Relaxed structures from a DFT study of Rh on Si's site in Si (Fd-3m)

They can include metastable forms and reference structures, such as a clean host or a free molecule. Learned potentials proposed many of the starting structures, and made any amorphous part.

A periodic cell (RhSi215, net moment 1 μB), relaxed in HSE06:
216
Lattice="16.3327 0 0 0 0 16.3327 0 -16.3327 0" pbc="T T T"
Si 0.68 -15.655 0.679
Si 6.121 -15.655 0.669
Si 11.568 -15.654 0.678
Si 3.401 -12.934 0.672
Si 8.843 -12.932 0.675
Si 14.29 -12.932 0.677
Si 0.679 -10.216 0.673
Si 6.123 -10.21 0.679
Si 11.566 -10.211 0.678
Si 3.4 -7.487 0.682
Si 8.845 -7.487 0.681
Si 14.288 -7.496 0.691
Si 0.681 -4.766 0.686
Si 6.124 -4.764 0.684
Si 11.564 -4.765 0.687
Si 3.407 -2.043 0.685
Si 8.845 -2.042 0.681
Si 14.291 -2.043 0.683
Si 4.766 -14.292 2.034
Si 10.204 -14.292 2.037
Si 15.653 -14.291 2.038
Si 2.043 -11.57 2.035
Si 7.485 -11.569 2.039
Si 12.93 -11.569 2.037
Si 4.763 -8.847 2.041
Si 10.208 -8.847 2.041
Si 15.655 -8.847 2.041
Si 2.043 -6.123 2.048
Si 7.485 -6.124 2.044
Si 12.93 -6.125 2.046
Si 4.766 -3.402 2.049
Si 10.204 -3.402 2.046
Si 15.653 -3.403 2.044
Si 2.043 -0.68 2.041
Si 7.48 -0.68 2.042
Si 12.928 -0.68 2.041
Si 3.407 -15.651 3.398
Si 8.846 -15.651 3.402
Si 14.291 -15.65 3.399
Si 0.681 -12.927 3.397
Si 6.124 -12.929 3.399
Si 11.565 -12.929 3.396
Si 3.4 -10.206 3.401
Si 8.845 -10.207 3.401
Si 14.288 -10.198 3.392
Si 0.679 -7.478 3.41
Si 6.123 -7.484 3.404
Si 11.566 -7.483 3.405
Si 3.401 -4.76 3.41
Si 8.843 -4.761 3.408
Si 14.291 -4.761 3.406
Si 0.68 -2.039 3.403
Si 6.121 -2.039 3.413
Si 11.568 -2.04 3.405
Si 15.656 -11.547 4.742
Si 2.048 -14.287 4.754
Si 7.484 -14.291 4.762
Si 12.929 -14.286 4.756
Si 4.764 -11.566 4.761
Si 10.207 -11.567 4.762
Si 2.043 -8.841 4.765
Si 7.485 -8.844 4.764
Si 12.93 -8.843 4.763
Si 4.764 -6.12 4.768
Si 10.207 -6.12 4.768
Si 15.651 -6.11 4.778
Si 2.037 -3.396 4.772
Si 7.486 -3.398 4.773
Si 12.93 -3.399 4.765
Si 4.753 -0.677 4.775
Si 10.211 -0.678 4.767
Si 15.653 -0.676 4.762
Si 6.125 -15.651 6.126
Si 0.683 -15.641 6.113
Si 11.576 -15.646 6.127
Si 3.404 -12.928 6.122
Si 8.846 -12.929 6.123
Si 14.282 -12.892 6.087
Si 0.681 -10.202 6.122
Si 6.124 -10.204 6.124
Si 11.565 -10.202 6.124
Si 3.401 -7.478 6.128
Si 8.843 -7.48 6.127
Si 14.29 -7.482 6.127
Si 6.119 -4.756 6.132
Si 11.571 -4.76 6.128
Si 0.677 -4.739 6.149
Si 3.381 -2.033 6.144
Si 8.854 -2.039 6.132
Si 14.291 -2.036 6.124
Si 15.669 -14.228 7.422
Si 4.763 -14.29 7.484
Si 10.21 -14.29 7.485
Si 2.048 -11.559 7.481
Si 7.484 -11.568 7.485
Si 12.929 -11.562 7.481
Si 4.766 -8.839 7.487
Si 10.204 -8.842 7.487
Si 15.653 -8.844 7.486
Si 2.037 -6.116 7.492
Si 7.487 -6.115 7.49
Si 12.93 -6.123 7.489
Si 4.753 -3.395 7.493
Si 10.224 -3.393 7.495
Si 15.64 -3.366 7.522
Si 2.007 -0.666 7.512
Si 7.487 -0.679 7.488
Si 12.956 -0.669 7.493
Si 8.852 -15.653 8.848
Si 3.399 -15.649 8.843
Si 14.36 -15.585 8.781
Si 0.684 -12.918 8.836
Si 6.125 -12.932 8.846
Si 11.576 -12.933 8.841
Si 3.407 -10.203 8.845
Si 8.845 -10.207 8.846
Si 14.291 -10.205 8.845
Si 0.68 -7.485 8.849
Si 6.121 -7.475 8.849
Si 11.568 -7.484 8.848
Si 8.854 -4.756 8.85
Si 6.123 -2.038 8.85
Si 14.291 -4.765 8.852
Si 3.381 -4.744 8.855
Si 0.607 -1.954 8.934
Si 11.596 -2.031 8.857
Si 2.007 -14.317 10.193
Si 7.487 -14.294 10.207
Si 12.956 -14.298 10.196
Si 4.753 -11.58 10.205
Si 10.21 -11.572 10.205
Si 15.653 -11.567 10.203
Si 2.043 -8.847 10.208
Si 7.48 -8.847 10.208
Si 12.928 -8.847 10.208
Si 4.753 -6.113 10.211
Si 10.21 -6.122 10.211
Si 15.652 -6.127 10.212
Si 2.006 -3.376 10.222
Si 7.487 -3.4 10.209
Si 12.955 -3.397 10.219
Si 4.756 -0.68 10.208
Si 10.218 -0.68 10.208
Rh 15.498 -0.681 10.209
Si 0.607 -15.738 11.481
Si 6.123 -15.655 11.566
Si 11.596 -15.662 11.559
Si 3.382 -12.949 11.56
Si 8.854 -12.937 11.566
Si 14.291 -12.929 11.563
Si 0.68 -10.209 11.566
Si 6.121 -10.219 11.566
Si 11.568 -10.21 11.567
Si 3.407 -7.49 11.57
Si 8.845 -7.487 11.57
Si 14.291 -7.489 11.571
Si 0.683 -4.776 11.58
Si 6.125 -4.762 11.57
Si 11.575 -4.762 11.575
Si 14.357 -2.11 11.636
Si 3.399 -2.045 11.572
Si 8.852 -2.04 11.568
Si 4.753 -14.299 12.922
Si 10.224 -14.301 12.92
Si 15.64 -14.327 12.894
Si 2.037 -11.578 12.923
Si 7.486 -11.578 12.926
Si 12.93 -11.571 12.927
Si 4.766 -8.854 12.929
Si 10.204 -8.852 12.929
Si 15.653 -8.85 12.93
Si 2.048 -6.134 12.934
Si 7.484 -6.126 12.93
Si 12.929 -6.132 12.935
Si 4.763 -3.404 12.931
Si 10.209 -3.404 12.931
Si 2.006 -0.694 12.903
Si 7.487 -0.681 12.927
Si 12.955 -0.692 12.923
Si 15.668 -3.466 12.993
Si 3.381 -15.661 14.271
Si 8.854 -15.655 14.283
Si 14.291 -15.658 14.292
Si 0.677 -12.954 14.267
Si 6.119 -12.938 14.283
Si 11.571 -12.934 14.287
Si 3.401 -10.216 14.287
Si 8.843 -10.213 14.289
Si 14.291 -10.211 14.289
Si 0.681 -7.492 14.294
Si 6.124 -7.489 14.291
Si 11.564 -7.492 14.292
Si 3.404 -4.766 14.293
Si 8.846 -4.765 14.292
Si 14.282 -4.802 14.329
Si 0.683 -2.052 14.303
Si 6.125 -2.042 14.289
Si 11.576 -2.048 14.289
Si 2.037 -14.298 15.643
Si 7.487 -14.295 15.643
Si 4.764 -11.573 15.648
Si 10.207 -11.573 15.648
Si 15.651 -11.583 15.638
Si 4.753 -0.683 15.641
Si 10.21 -0.683 15.649
Si 12.93 -14.294 15.65
Si 2.043 -8.853 15.651
Si 12.93 -8.851 15.652
Si 7.485 -8.849 15.652
Si 4.764 -6.127 15.655
Si 10.207 -6.126 15.654
Si 15.656 -6.146 15.674
Si 2.048 -3.407 15.661
Si 7.484 -3.403 15.653
Si 12.929 -3.408 15.66
Si 15.652 -0.685 15.654
